Relaxed crystal structures

Y7MnAl24O48 (P1), relaxed in r2SCAN:
{"group": "P1", "cell": {"a": 9.947, "b": 10.023, "c": 9.99, "alpha": 62.91, "beta": 98.86, "gamma": 81.51}, "sites": [["Mn", "1a", 0.0045, 0.5058, 0.2673], ["Y", "1a", -0.0024, 0.4661, 0.7182], ["Y", "1a", 0.4981, 0.5343, 0.7821], ["Y", "1a", 0.5, 0.4671, 0.216], ["Y", "1a", 0.5026, 0.0319, 0.2837], ["Y", "1a", 0.5001, 0.9668, 0.7163], ["Y", "1a", -0.0017, 0.0344, 0.7817], ["Y", "1a", -0.0048, 0.9664, 0.2153], ["Al", "1a", 0.002, 0.3256, 0.0814], ["Al", "1a", -0.0026, 0.6676, 0.9213], ["Al", "1a", 0.7133, 0.7344, 0.6637], ["Al", "1a", 0.2897, 0.2633, 0.3363], ["Al", "1a", 0.2855, 0.413, 0.985], ["Al", "1a", 0.7132, 0.587, 0.0179], ["Al", "1a", 0.5008, 0.332, 0.5807], ["Al", "1a", 0.5003, 0.6685, 0.418], ["Al", "1a", 0.2106, 0.7351, 0.1704], ["Al", "1a", 0.7849, 0.2639, 0.8324], ["Al", "1a", 0.7901, 0.4227, 0.4807], ["Al", "1a", 0.2085, 0.5878, 0.5071], ["Al", "1a", 0.5006, 0.8317, 0.082], ["Al", "1a", 0.4995, 0.169, 0.9169], ["Al", "1a", 0.2099, 0.2446, 0.6507], ["Al", "1a", 0.7901, 0.7622, 0.3368], ["Al", "1a", 0.7881, 0.9091, 0.9892], ["Al", "1a", 0.2139, 0.0852, 0.0086], ["Al", "1a", 0.001, 0.8275, 0.5821], ["Al", "1a", 0.005, 0.1652, 0.4187], ["Al", "1a", 0.7141, 0.2369, 0.1631], ["Al", "1a", 0.2864, 0.766, 0.8362], ["Al", "1a", 0.287, 0.9117, 0.4831], ["Al", "1a", 0.714, 0.0863, 0.5167], ["O", "1a", 0.1053, 0.2974, 0.2824], ["O", "1a", 0.8982, 0.6965, 0.7177], ["O", "1a", 0.8994, 0.5314, 0.0611], ["O", "1a", 0.1008, 0.465, 0.9523], ["O", "1a", 0.1135, 0.6184, 0.1256], ["O", "1a", 0.873, 0.3681, 0.9011], ["O", "1a", 0.8751, 0.8468, 0.8815], ["O", "1a", 0.1239, 0.1479, 0.1144], ["O", "1a", 0.6421, 0.7152, 0.8209], ["O", "1a", 0.3619, 0.2823, 0.1805], ["O", "1a", 0.355, 0.57, 0.9686], ["O", "1a", 0.6391, 0.4326, 0.035], ["O", "1a", 0.6008, 0.3035, 0.7837], ["O", "1a", 0.3961, 0.6966, 0.2141], ["O", "1a", 0.3954, 0.5344, 0.5501], ["O", "1a", 0.6049, 0.4645, 0.4461], ["O", "1a", 0.6208, 0.63, 0.6019], ["O", "1a", 0.3793, 0.3676, 0.3996], ["O", "1a", 0.3822, 0.851, 0.3807], ["O", "1a", 0.6257, 0.1492, 0.6223], ["O", "1a", 0.1512, 0.7426, 0.3217], ["O", "1a", 0.8596, 0.2834, 0.6765], ["O", "1a", 0.8519, 0.5739, 0.4846], ["O", "1a", 0.1324, 0.4394, 0.5038], ["O", "1a", 0.6037, 0.8024, 0.284], ["O", "1a", 0.3953, 0.2007, 0.7108], ["O", "1a", 0.3985, 0.0357, 0.0509], ["O", "1a", 0.6031, 0.9647, 0.9475], ["O", "1a", 0.6267, 0.1314, 0.0985], ["O", "1a", 0.3778, 0.8695, 0.8995], ["O", "1a", 0.3745, 0.3502, 0.8798], ["O", "1a", 0.6248, 0.6506, 0.1221], ["O", "1a", 0.1413, 0.2218, 0.8115], ["O", "1a", 0.8665, 0.7809, 0.185], ["O", "1a", 0.8602, 0.0682, 0.9616], ["O", "1a", 0.1427, 0.9281, 0.0248], ["O", "1a", 0.102, 0.7988, 0.7915], ["O", "1a", 0.8989, 0.199, 0.2165], ["O", "1a", 0.8982, 0.0418, 0.5502], ["O", "1a", 0.1023, 0.9628, 0.4493], ["O", "1a", 0.126, 0.1295, 0.5979], ["O", "1a", 0.8734, 0.8723, 0.4011], ["O", "1a", 0.8902, 0.3703, 0.3705], ["O", "1a", 0.1247, 0.6435, 0.6225], ["O", "1a", 0.6444, 0.2189, 0.3205], ["O", "1a", 0.3583, 0.7828, 0.6807], ["O", "1a", 0.3598, 0.0676, 0.4658], ["O", "1a", 0.6415, 0.931, 0.5354]]}

Y7Al24NbO48 (P1), relaxed in r2SCAN:
{"group": "P1", "cell": {"a": 9.943, "b": 9.989, "c": 10.002, "alpha": 63.26, "beta": 98.82, "gamma": 81.42}, "sites": [["Nb", "1a", 0.0097, 0.5294, 0.2725], ["Y", "1a", 0.0012, 0.4654, 0.7164], ["Y", "1a", 0.4989, 0.5338, 0.7847], ["Y", "1a", 0.5012, 0.4659, 0.2164], ["Y", "1a", 0.5005, 0.0331, 0.2844], ["Y", "1a", 0.5002, 0.9655, 0.7171], ["Y", "1a", 0.0007, 0.0337, 0.7838], ["Y", "1a", 0.0013, 0.964, 0.2168], ["Al", "1a", 0.0002, 0.3307, 0.08], ["Al", "1a", -0.0012, 0.6702, 0.9143], ["Al", "1a", 0.7135, 0.7333, 0.6646], ["Al", "1a", 0.2876, 0.2665, 0.3359], ["Al", "1a", 0.2856, 0.4144, 0.9846], ["Al", "1a", 0.7155, 0.5861, 0.019], ["Al", "1a", 0.5007, 0.3315, 0.5818], ["Al", "1a", 0.4985, 0.6681, 0.4186], ["Al", "1a", 0.2142, 0.7322, 0.1631], ["Al", "1a", 0.7858, 0.2634, 0.8351], ["Al", "1a", 0.7885, 0.4186, 0.4838], ["Al", "1a", 0.2108, 0.5829, 0.5122], ["Al", "1a", 0.4999, 0.8317, 0.0824], ["Al", "1a", 0.4996, 0.1684, 0.9184], ["Al", "1a", 0.2125, 0.2356, 0.6618], ["Al", "1a", 0.7878, 0.7621, 0.3377], ["Al", "1a", 0.7877, 0.9096, 0.9888], ["Al", "1a", 0.2145, 0.0847, 0.0154], ["Al", "1a", -0.0001, 0.8326, 0.5789], ["Al", "1a", 0.001, 0.1712, 0.4178], ["Al", "1a", 0.7149, 0.2346, 0.1648], ["Al", "1a", 0.2859, 0.7666, 0.8344], ["Al", "1a", 0.2859, 0.9146, 0.484], ["Al", "1a", 0.7139, 0.0854, 0.5168], ["O", "1a", 0.1029, 0.3063, 0.2841], ["O", "1a", 0.8983, 0.6978, 0.7143], ["O", "1a", 0.9011, 0.5348, 0.0577], ["O", "1a", 0.101, 0.4648, 0.9463], ["O", "1a", 0.1243, 0.6276, 0.0967], ["O", "1a", 0.8736, 0.37, 0.8998], ["O", "1a", 0.8755, 0.8494, 0.88], ["O", "1a", 0.1255, 0.1508, 0.1196], ["O", "1a", 0.6432, 0.7137, 0.8224], ["O", "1a", 0.3607, 0.2868, 0.1801], ["O", "1a", 0.3592, 0.5707, 0.9629], ["O", "1a", 0.6412, 0.4307, 0.0374], ["O", "1a", 0.6012, 0.3031, 0.7854], ["O", "1a", 0.3978, 0.6958, 0.2148], ["O", "1a", 0.3957, 0.5343, 0.5521], ["O", "1a", 0.6031, 0.4642, 0.4473], ["O", "1a", 0.6172, 0.6328, 0.6005], ["O", "1a", 0.3772, 0.37, 0.4011], ["O", "1a", 0.3701, 0.8499, 0.3763], ["O", "1a", 0.6244, 0.1492, 0.6216], ["O", "1a", 0.1351, 0.705, 0.3155], ["O", "1a", 0.8591, 0.2809, 0.6793], ["O", "1a", 0.8498, 0.573, 0.4842], ["O", "1a", 0.1314, 0.4306, 0.5319], ["O", "1a", 0.6016, 0.8033, 0.2859], ["O", "1a", 0.3971, 0.1975, 0.7139], ["O", "1a", 0.3986, 0.035, 0.0535], ["O", "1a", 0.6026, 0.9638, 0.9482], ["O", "1a", 0.6242, 0.1311, 0.0994], ["O", "1a", 0.3735, 0.8712, 0.9009], ["O", "1a", 0.3729, 0.3491, 0.8793], ["O", "1a", 0.6231, 0.6515, 0.1204], ["O", "1a", 0.14, 0.2118, 0.8193], ["O", "1a", 0.8627, 0.7769, 0.1845], ["O", "1a", 0.8594, 0.0677, 0.9675], ["O", "1a", 0.1401, 0.9284, 0.0378], ["O", "1a", 0.1015, 0.8036, 0.7836], ["O", "1a", 0.8995, 0.1988, 0.2153], ["O", "1a", 0.898, 0.04, 0.5508], ["O", "1a", 0.1017, 0.9656, 0.4456], ["O", "1a", 0.1268, 0.1278, 0.5987], ["O", "1a", 0.8745, 0.8733, 0.3973], ["O", "1a", 0.8834, 0.3632, 0.3746], ["O", "1a", 0.1253, 0.6521, 0.6165], ["O", "1a", 0.6426, 0.2152, 0.321], ["O", "1a", 0.3609, 0.7876, 0.6798], ["O", "1a", 0.3605, 0.0701, 0.4625], ["O", "1a", 0.6408, 0.9296, 0.536]]}

Y7CoAl24O48 (C2), relaxed in r2SCAN:
{"group": "C2", "cell": {"a": 10.447, "b": 17.074, "c": 9.944, "beta": 106.72}, "sites": [["Y", "2a", 0, 0, 0], ["Y", "2a", 0, 0.5001, 0], ["Y", "2b", 0, 0.4334, 0.5], ["Y", "4c", 0.2489, 0.6836, 0.9978], ["Y", "4c", 0.2497, 0.2508, 0.4974], ["Co", "2b", 0, 0.9578, 0.5], ["Al", "2a", 0, 0.2987, 0], ["Al", "2a", 0, 0.7982, 0], ["Al", "2b", 0, 0.1385, 0.5], ["Al", "2b", 0, 0.6365, 0.5], ["Al", "4c", 0.0866, 0.7926, 0.7093], ["Al", "4c", 0.0882, 0.1421, 0.214], ["Al", "4c", 0.0893, 0.6435, 0.2133], ["Al", "4c", 0.0899, 0.2943, 0.7143], ["Al", "4c", 0.1547, 0.8889, 0.2894], ["Al", "4c", 0.1602, 0.5402, 0.7861], ["Al", "4c", 0.1609, 0.0404, 0.7881], ["Al", "4c", 0.1678, 0.3928, 0.2889], ["Al", "4c", 0.2493, 0.5493, 0.4952], ["Al", "4c", 0.2495, 0.8849, 0.9999], ["O", "4c", 0.0734, 0.609, 0.8584], ["O", "4c", 0.0741, 0.1088, 0.8616], ["O", "4c", 0.0742, 0.3263, 0.3597], ["O", "4c", 0.0826, 0.81, 0.3492], ["O", "4c", 0.109, 0.209, 0.625], ["O", "4c", 0.1092, 0.2267, 0.1261], ["O", "4c", 0.1104, 0.7256, 0.1189], ["O", "4c", 0.1122, 0.7059, 0.6261], ["O", "4c", 0.1139, 0.0497, 0.6029], ["O", "4c", 0.1157, 0.8864, 0.1043], ["O", "4c", 0.1178, 0.3856, 0.1036], ["O", "4c", 0.121, 0.5458, 0.6017], ["O", "4c", 0.1224, 0.9698, 0.3901], ["O", "4c", 0.1326, 0.1333, 0.3986], ["O", "4c", 0.1341, 0.2981, 0.8988], ["O", "4c", 0.1339, 0.635, 0.398], ["O", "4c", 0.1336, 0.7988, 0.896], ["O", "4c", 0.1396, 0.4565, 0.8763], ["O", "4c", 0.1399, 0.9564, 0.8765], ["O", "4c", 0.1425, 0.4777, 0.3747], ["O", "4c", 0.1679, 0.8619, 0.6327], ["O", "4c", 0.1755, 0.0719, 0.1449], ["O", "4c", 0.1769, 0.3638, 0.6412], ["O", "4c", 0.1768, 0.5743, 0.1411]]}

Y7Al24WO48 (C2), relaxed in r2SCAN:
{"group": "C2", "cell": {"a": 10.48, "b": 17.087, "c": 9.95, "beta": 107.14}, "sites": [["Y", "2a", 0, 0, 0], ["Y", "2a", 0, 0.5001, 0], ["Y", "2b", 0, 0.434, 0.5], ["Y", "4c", 0.2491, 0.2498, 0.5009], ["Y", "4c", 0.2495, 0.6838, 0.9972], ["Al", "2a", 0, 0.2986, 0], ["Al", "2a", 0, 0.7983, 0], ["Al", "2b", 0, 0.1383, 0.5], ["Al", "2b", 0, 0.6374, 0.5], ["Al", "4c", 0.0844, 0.7943, 0.7081], ["Al", "4c", 0.086, 0.2931, 0.7148], ["Al", "4c", 0.0895, 0.1422, 0.2141], ["Al", "4c", 0.0901, 0.6433, 0.2125], ["Al", "4c", 0.1593, 0.541, 0.787], ["Al", "4c", 0.1598, 0.0405, 0.7877], ["Al", "4c", 0.1606, 0.89, 0.288], ["Al", "4c", 0.1693, 0.3937, 0.2904], ["Al", "4c", 0.2472, 0.5486, 0.4998], ["Al", "4c", 0.2494, 0.8851, 0.9994], ["W", "2b", 0, 0.9511, 0.5], ["O", "4c", 0.073, 0.1088, 0.86], ["O", "4c", 0.0726, 0.6093, 0.8595], ["O", "4c", 0.0788, 0.3248, 0.3587], ["O", "4c", 0.0849, 0.8123, 0.3483], ["O", "4c", 0.108, 0.2079, 0.6265], ["O", "4c", 0.1091, 0.2269, 0.126], ["O", "4c", 0.1112, 0.7256, 0.1188], ["O", "4c", 0.1122, 0.7087, 0.6243], ["O", "4c", 0.1143, 0.0476, 0.6008], ["O", "4c", 0.1169, 0.8859, 0.1026], ["O", "4c", 0.1175, 0.5482, 0.6023], ["O", "4c", 0.1191, 0.386, 0.1048], ["O", "4c", 0.1329, 0.1342, 0.3992], ["O", "4c", 0.133, 0.2983, 0.8994], ["O", "4c", 0.1335, 0.6355, 0.3977], ["O", "4c", 0.1336, 0.7989, 0.8948], ["O", "4c", 0.1376, 0.9733, 0.382], ["O", "4c", 0.1393, 0.9567, 0.8766], ["O", "4c", 0.1396, 0.4568, 0.8764], ["O", "4c", 0.1401, 0.4778, 0.375], ["O", "4c", 0.162, 0.8664, 0.6297], ["O", "4c", 0.1722, 0.3619, 0.6417], ["O", "4c", 0.1771, 0.0738, 0.1425], ["O", "4c", 0.1777, 0.574, 0.1421]]}

Y7Al24MoO48 (C2), relaxed in r2SCAN:
{"group": "C2", "cell": {"a": 10.477, "b": 17.077, "c": 9.954, "beta": 107.1}, "sites": [["Y", "2a", 0, 0, 0], ["Y", "2a", 0, 0.5001, 0], ["Y", "2b", 0, 0.4338, 0.5], ["Y", "4c", 0.2494, 0.2499, 0.501], ["Y", "4c", 0.2495, 0.6837, 0.9974], ["Al", "2a", 0, 0.2986, 0], ["Al", "2a", 0, 0.7982, 0], ["Al", "2b", 0, 0.1381, 0.5], ["Al", "2b", 0, 0.6371, 0.5], ["Al", "4c", 0.0849, 0.7939, 0.7088], ["Al", "4c", 0.0863, 0.2929, 0.7147], ["Al", "4c", 0.0896, 0.1422, 0.2143], ["Al", "4c", 0.0902, 0.6431, 0.2128], ["Al", "4c", 0.1594, 0.5409, 0.7869], ["Al", "4c", 0.1597, 0.0405, 0.7878], ["Al", "4c", 0.1604, 0.8901, 0.2876], ["Al", "4c", 0.169, 0.3935, 0.29], ["Al", "4c", 0.248, 0.5484, 0.5002], ["Al", "4c", 0.2494, 0.885, 0.9994], ["Mo", "2b", 0, 0.9509, 0.5], ["O", "4c", 0.0725, 0.6091, 0.8595], ["O", "4c", 0.0729, 0.1088, 0.8601], ["O", "4c", 0.0784, 0.3247, 0.3588], ["O", "4c", 0.0839, 0.8133, 0.3495], ["O", "4c", 0.1082, 0.2078, 0.6264], ["O", "4c", 0.1092, 0.2269, 0.126], ["O", "4c", 0.1111, 0.7256, 0.1194], ["O", "4c", 0.1121, 0.7083, 0.6244], ["O", "4c", 0.1141, 0.0473, 0.6012], ["O", "4c", 0.1168, 0.8858, 0.1024], ["O", "4c", 0.1177, 0.548, 0.6024], ["O", "4c", 0.1189, 0.386, 0.1046], ["O", "4c", 0.133, 0.1342, 0.3992], ["O", "4c", 0.133, 0.2982, 0.8993], ["O", "4c", 0.1336, 0.6354, 0.3978], ["O", "4c", 0.1336, 0.7986, 0.8952], ["O", "4c", 0.1362, 0.9737, 0.3801], ["O", "4c", 0.1392, 0.9566, 0.8765], ["O", "4c", 0.1396, 0.4567, 0.8763], ["O", "4c", 0.1406, 0.4776, 0.3756], ["O", "4c", 0.1628, 0.8659, 0.6313], ["O", "4c", 0.1727, 0.3617, 0.6417], ["O", "4c", 0.1772, 0.0738, 0.1423], ["O", "4c", 0.1777, 0.5739, 0.1419]]}

Y7Al24TiO48 (C2), relaxed in r2SCAN:
{"group": "C2", "cell": {"a": 10.455, "b": 17.035, "c": 9.949, "beta": 106.88}, "sites": [["Y", "2a", 0, 0, 0], ["Y", "2a", 0, 0.4997, 0], ["Y", "2b", 0, 0.4331, 0.5], ["Y", "4c", 0.2496, 0.2499, 0.5006], ["Y", "4c", 0.2495, 0.6828, 0.9984], ["Al", "2a", 0, 0.298, 0], ["Al", "2a", 0, 0.798, 0], ["Al", "2b", 0, 0.1357, 0.5], ["Al", "2b", 0, 0.6362, 0.5], ["Al", "4c", 0.0874, 0.793, 0.7099], ["Al", "4c", 0.0881, 0.2925, 0.7144], ["Al", "4c", 0.0896, 0.1417, 0.2147], ["Al", "4c", 0.0901, 0.6426, 0.2132], ["Al", "4c", 0.1577, 0.8903, 0.2885], ["Al", "4c", 0.1594, 0.0397, 0.7869], ["Al", "4c", 0.1592, 0.5402, 0.786], ["Al", "4c", 0.1675, 0.3929, 0.289], ["Al", "4c", 0.2497, 0.0477, 0.5024], ["Al", "4c", 0.2496, 0.8845, 0.0001], ["Ti", "2b", 0, 0.9469, 0.5], ["O", "4c", 0.0728, 0.1082, 0.8606], ["O", "4c", 0.0726, 0.6085, 0.8593], ["O", "4c", 0.0763, 0.3247, 0.3593], ["O", "4c", 0.0803, 0.815, 0.3532], ["O", "4c", 0.1085, 0.2071, 0.6258], ["O", "4c", 0.1097, 0.2263, 0.126], ["O", "4c", 0.1108, 0.7258, 0.1209], ["O", "4c", 0.1129, 0.0462, 0.6019], ["O", "4c", 0.1125, 0.7069, 0.6252], ["O", "4c", 0.1163, 0.8858, 0.1036], ["O", "4c", 0.1182, 0.3853, 0.1038], ["O", "4c", 0.1194, 0.5463, 0.6018], ["O", "4c", 0.129, 0.9718, 0.3864], ["O", "4c", 0.1333, 0.1334, 0.3993], ["O", "4c", 0.1335, 0.2974, 0.8988], ["O", "4c", 0.1336, 0.6351, 0.3978], ["O", "4c", 0.1338, 0.798, 0.8961], ["O", "4c", 0.1391, 0.4558, 0.8755], ["O", "4c", 0.1402, 0.4774, 0.3744], ["O", "4c", 0.1397, 0.9559, 0.877], ["O", "4c", 0.1656, 0.8646, 0.6319], ["O", "4c", 0.1755, 0.3615, 0.6412], ["O", "4c", 0.1769, 0.0724, 0.1437], ["O", "4c", 0.178, 0.5738, 0.1413]]}

Y7Al24VO48 (P1), relaxed in r2SCAN:
{"group": "P1", "cell": {"a": 9.956, "b": 9.992, "c": 10.009, "alpha": 62.97, "beta": 98.7, "gamma": 81.09}, "sites": [["V", "1a", -0.0045, 0.5197, 0.257], ["Y", "1a", 0.0015, 0.4658, 0.7171], ["Y", "1a", 0.4973, 0.5336, 0.7823], ["Y", "1a", 0.5003, 0.4659, 0.2173], ["Y", "1a", 0.5022, 0.0329, 0.2838], ["Y", "1a", 0.4998, 0.9668, 0.7166], ["Y", "1a", 0.0015, 0.0324, 0.7832], ["Y", "1a", 0.0035, 0.9695, 0.2162], ["Al", "1a", -0.0006, 0.3314, 0.0783], ["Al", "1a", -0.0021, 0.6693, 0.9166], ["Al", "1a", 0.713, 0.733, 0.6631], ["Al", "1a", 0.2863, 0.2686, 0.3361], ["Al", "1a", 0.2856, 0.4141, 0.9857], ["Al", "1a", 0.7115, 0.5858, 0.0158], ["Al", "1a", 0.4996, 0.3324, 0.5814], ["Al", "1a", 0.5, 0.6682, 0.4186], ["Al", "1a", 0.2114, 0.7333, 0.1702], ["Al", "1a", 0.7859, 0.2586, 0.8378], ["Al", "1a", 0.789, 0.4173, 0.4864], ["Al", "1a", 0.2087, 0.587, 0.5091], ["Al", "1a", 0.4998, 0.8309, 0.0823], ["Al", "1a", 0.5002, 0.1676, 0.9185], ["Al", "1a", 0.2102, 0.2426, 0.6541], ["Al", "1a", 0.7919, 0.7564, 0.3377], ["Al", "1a", 0.7905, 0.9008, 0.9944], ["Al", "1a", 0.2152, 0.0855, 0.0112], ["Al", "1a", -0.0004, 0.8311, 0.5781], ["Al", "1a", 0.0001, 0.1716, 0.418], ["Al", "1a", 0.7148, 0.2346, 0.1639], ["Al", "1a", 0.2866, 0.767, 0.8356], ["Al", "1a", 0.287, 0.9143, 0.4837], ["Al", "1a", 0.7135, 0.0854, 0.5166], ["O", "1a", 0.0998, 0.3125, 0.2808], ["O", "1a", 0.8977, 0.6989, 0.7137], ["O", "1a", 0.8972, 0.5338, 0.054], ["O", "1a", 0.1007, 0.4671, 0.9495], ["O", "1a", 0.1137, 0.6227, 0.1173], ["O", "1a", 0.8751, 0.3658, 0.9002], ["O", "1a", 0.8759, 0.8487, 0.8797], ["O", "1a", 0.1274, 0.1521, 0.1171], ["O", "1a", 0.6418, 0.7158, 0.8196], ["O", "1a", 0.3601, 0.2853, 0.1818], ["O", "1a", 0.3565, 0.5705, 0.9677], ["O", "1a", 0.6394, 0.4306, 0.0334], ["O", "1a", 0.6013, 0.301, 0.7861], ["O", "1a", 0.3964, 0.697, 0.2145], ["O", "1a", 0.3954, 0.5344, 0.5519], ["O", "1a", 0.6035, 0.4637, 0.4477], ["O", "1a", 0.6186, 0.63, 0.6022], ["O", "1a", 0.3762, 0.372, 0.3997], ["O", "1a", 0.3803, 0.8526, 0.3798], ["O", "1a", 0.6231, 0.1492, 0.6205], ["O", "1a", 0.1493, 0.7377, 0.3214], ["O", "1a", 0.8578, 0.2752, 0.6815], ["O", "1a", 0.849, 0.5699, 0.4908], ["O", "1a", 0.1309, 0.4381, 0.5164], ["O", "1a", 0.6052, 0.8009, 0.2843], ["O", "1a", 0.3957, 0.1993, 0.7127], ["O", "1a", 0.3994, 0.0348, 0.0524], ["O", "1a", 0.6051, 0.9608, 0.9507], ["O", "1a", 0.6256, 0.1303, 0.0997], ["O", "1a", 0.3749, 0.8722, 0.8991], ["O", "1a", 0.3734, 0.3491, 0.8808], ["O", "1a", 0.6211, 0.6492, 0.1192], ["O", "1a", 0.1409, 0.2172, 0.8146], ["O", "1a", 0.8679, 0.7506, 0.1895], ["O", "1a", 0.8584, 0.061, 0.9739], ["O", "1a", 0.1413, 0.9295, 0.0303], ["O", "1a", 0.1024, 0.8003, 0.7895], ["O", "1a", 0.8996, 0.2016, 0.2156], ["O", "1a", 0.8978, 0.0391, 0.5495], ["O", "1a", 0.1022, 0.9667, 0.4472], ["O", "1a", 0.1242, 0.131, 0.5971], ["O", "1a", 0.8761, 0.8714, 0.3931], ["O", "1a", 0.8832, 0.3681, 0.3723], ["O", "1a", 0.1254, 0.6478, 0.6216], ["O", "1a", 0.6438, 0.2169, 0.3202], ["O", "1a", 0.3592, 0.7853, 0.6806], ["O", "1a", 0.3573, 0.0716, 0.4651], ["O", "1a", 0.6411, 0.9304, 0.5338]]}

Y7Al24CrO48 (C2), relaxed in r2SCAN:
{"group": "C2", "cell": {"a": 10.443, "b": 17.042, "c": 9.962, "beta": 107.24}, "sites": [["Y", "2a", 0, 0, 0], ["Y", "2a", 0, 0.4999, 0], ["Y", "2b", 0, 0.4342, 0.5], ["Y", "4c", 0.2486, 0.2493, 0.5021], ["Y", "4c", 0.2496, 0.6836, 0.9971], ["Al", "2a", 0, 0.2987, 0], ["Al", "2a", 0, 0.7983, 0], ["Al", "2b", 0, 0.137, 0.5], ["Al", "2b", 0, 0.6377, 0.5], ["Al", "4c", 0.0846, 0.7953, 0.7075], ["Al", "4c", 0.0858, 0.2934, 0.7149], ["Al", "4c", 0.0899, 0.1421, 0.2148], ["Al", "4c", 0.0907, 0.6432, 0.2129], ["Al", "4c", 0.1583, 0.0396, 0.7874], ["Al", "4c", 0.1585, 0.8901, 0.289], ["Al", "4c", 0.1588, 0.5405, 0.7868], ["Al", "4c", 0.1722, 0.3943, 0.2911], ["Al", "4c", 0.2493, 0.8848, 0.9999], ["Al", "4c", 0.2498, 0.0474, 0.4995], ["Cr", "2b", 0, 0.9557, 0.5], ["O", "4c", 0.0732, 0.1089, 0.8599], ["O", "4c", 0.0727, 0.6092, 0.8595], ["O", "4c", 0.0804, 0.3248, 0.3584], ["O", "4c", 0.0855, 0.8113, 0.349], ["O", "4c", 0.1074, 0.2076, 0.6268], ["O", "4c", 0.1094, 0.2268, 0.1262], ["O", "4c", 0.1106, 0.0451, 0.6004], ["O", "4c", 0.1118, 0.7253, 0.1186], ["O", "4c", 0.1136, 0.7093, 0.6242], ["O", "4c", 0.1169, 0.8858, 0.1037], ["O", "4c", 0.1195, 0.5476, 0.6027], ["O", "4c", 0.1199, 0.386, 0.1054], ["O", "4c", 0.1279, 0.9721, 0.3836], ["O", "4c", 0.1328, 0.1332, 0.3999], ["O", "4c", 0.1328, 0.2982, 0.8993], ["O", "4c", 0.1335, 0.6352, 0.3978], ["O", "4c", 0.1334, 0.7989, 0.8946], ["O", "4c", 0.1385, 0.4564, 0.8759], ["O", "4c", 0.1389, 0.9566, 0.8783], ["O", "4c", 0.1407, 0.4778, 0.3764], ["O", "4c", 0.1561, 0.8709, 0.6302], ["O", "4c", 0.1727, 0.3625, 0.6419], ["O", "4c", 0.1769, 0.0731, 0.1435], ["O", "4c", 0.1782, 0.5732, 0.1435]]}

Y7Al24CrO48 (C2), relaxed in HSEsol:
{"group": "C2", "cell": {"a": 10.356, "b": 16.886, "c": 9.913, "beta": 107.3}, "sites": [["Y", "2a", 0, 0, 0], ["Y", "2a", 0, 0.4998, 0], ["Y", "2b", 0, 0.4336, 0.5], ["Y", "4c", 0.2481, 0.2489, 0.5025], ["Y", "4c", 0.2497, 0.683, 0.9969], ["Al", "2a", 0, 0.2987, 0], ["Al", "2a", 0, 0.7982, 0], ["Al", "2b", 0, 0.1362, 0.5], ["Al", "2b", 0, 0.6372, 0.5], ["Al", "4c", 0.0851, 0.7949, 0.7077], ["Al", "4c", 0.086, 0.2929, 0.7154], ["Al", "4c", 0.0906, 0.1421, 0.2152], ["Al", "4c", 0.0913, 0.6432, 0.2132], ["Al", "4c", 0.1576, 0.0391, 0.7869], ["Al", "4c", 0.158, 0.5399, 0.7865], ["Al", "4c", 0.1579, 0.8899, 0.2887], ["Al", "4c", 0.1724, 0.3943, 0.2911], ["Al", "4c", 0.2492, 0.8843, 0.9999], ["Al", "4c", 0.2497, 0.0471, 0.4996], ["Cr", "2b", 0, 0.9552, 0.5], ["O", "4c", 0.0731, 0.1087, 0.8606], ["O", "4c", 0.0726, 0.609, 0.8601], ["O", "4c", 0.0809, 0.3243, 0.3588], ["O", "4c", 0.0858, 0.8102, 0.3486], ["O", "4c", 0.108, 0.2069, 0.627], ["O", "4c", 0.1104, 0.0444, 0.6], ["O", "4c", 0.1104, 0.2268, 0.1264], ["O", "4c", 0.1129, 0.7253, 0.1184], ["O", "4c", 0.1149, 0.7088, 0.6241], ["O", "4c", 0.1168, 0.8858, 0.1033], ["O", "4c", 0.1193, 0.547, 0.6023], ["O", "4c", 0.1198, 0.3859, 0.1053], ["O", "4c", 0.1269, 0.9716, 0.384], ["O", "4c", 0.1329, 0.1329, 0.4002], ["O", "4c", 0.133, 0.2976, 0.8997], ["O", "4c", 0.1337, 0.635, 0.398], ["O", "4c", 0.1337, 0.7983, 0.8947], ["O", "4c", 0.1375, 0.4556, 0.8759], ["O", "4c", 0.1377, 0.9559, 0.878], ["O", "4c", 0.1396, 0.4777, 0.3763], ["O", "4c", 0.1547, 0.8715, 0.6292], ["O", "4c", 0.1725, 0.3622, 0.6414], ["O", "4c", 0.177, 0.0726, 0.143], ["O", "4c", 0.1783, 0.5727, 0.1429]]}
